Relaxed point defects in Ni6SiB2 (Immm)

Each is one defect in a periodic cell, named by the atoms that it adds and removes. Nearby atoms may have rearranged, and its site needn't be the most stable one. Unless it was free, the lattice is the bulk crystal's, which may come from another functional.

One interstitial Ne atom (B16NeNi48Si8), relaxed in r2SCAN with the lattice free:
73
Lattice="6.7007 6.7981 -0.0576 6.6423 -6.7409 0.1923 6.5954 0.1672 -7.568" pbc="T T T"
B 13.207 -4.249 -7.414
Ni 11.255 -1.063 -7.4
Ni 15.197 -1.03 -7.409
Si 19.893 0.238 -7.431
B 9.824 0.241 -6.642
B 16.557 0.292 -6.574
Ni 14.532 3.649 -6.362
Ni 12.124 3.798 -6.401
Ni 14.415 -3.098 -6.234
Ni 11.97 -3.192 -6.117
Ni 6.659 -1.085 -5.741
Ni 13.252 -1.053 -5.658
Ni 6.702 1.506 -5.737
Ni 13.792 1.523 -5.696
Ne 11.605 1.844 -5.666
Ni 9.956 4.746 -5.672
Ni 9.418 2.17 -5.635
Ni 9.804 -4.612 -5.536
Ni 9.847 -2.02 -5.532
Ni 4.537 0.087 -5.156
Ni 8.675 0.045 -4.968
Ni 11.083 -0.107 -4.929
Ni 15.436 0.049 -4.904
B 13.384 3.45 -4.688
B 13.293 -3.34 -4.564
Ni 8.011 4.723 -3.92
Ni 11.953 4.756 -3.93
Si 6.596 0.103 -3.766
Si 9.998 3.442 -3.825
B 10.017 5.746 -3.846
B 9.942 -5.598 -3.666
Si 9.957 -3.286 -3.708
Ni 7.974 -2.004 -3.748
Ni 11.921 -2.039 -3.699
B 9.897 -1.026 -3.652
Si 13.298 0.153 -3.699
B 9.898 1.136 -3.731
Ni 11.912 -4.558 -3.587
Ni 7.965 2.178 -3.648
Ni 7.979 -4.55 -3.505
Ni 12.033 2.265 -3.438
B 6.632 3.534 -2.92
B 6.614 -3.149 -2.768
Ni 4.525 0.071 -2.575
Ni 8.685 0.084 -2.387
Ni 11.215 0.087 -2.435
Ni 15.388 0.098 -2.38
Ni 10.017 2.172 -1.971
Ni 10.043 4.782 -1.974
Ni 9.926 -4.565 -1.907
Ni 9.955 -1.975 -1.824
Ni 6.57 -1.256 -1.789
Ni 6.596 1.354 -1.791
Ni 13.3 -1.241 -1.746
Ni 13.328 1.35 -1.663
Ni 7.928 3.442 -1.376
Ni 5.398 3.438 -1.327
Ni 7.867 -3.313 -1.19
Ni 5.386 -3.344 -1.129
B 3.298 -0.124 -0.937
B 9.98 -0.008 -0.842
Ni 4.579 1.26 -0.326
Ni 1.932 1.278 -0.2
Ni 8.647 1.348 -0.115
B 6.714 4.551 -0.111
Ni 1.937 -1.268 0.042
Ni 11.343 1.343 0.018
B 6.715 2.391 -0.031
Si 10.017 3.422 0.003
Si 9.957 -3.368 0.129
B 6.596 -2.221 0.084
Ni 11.334 -1.177 0.129
Si 6.615 0.083 0.062
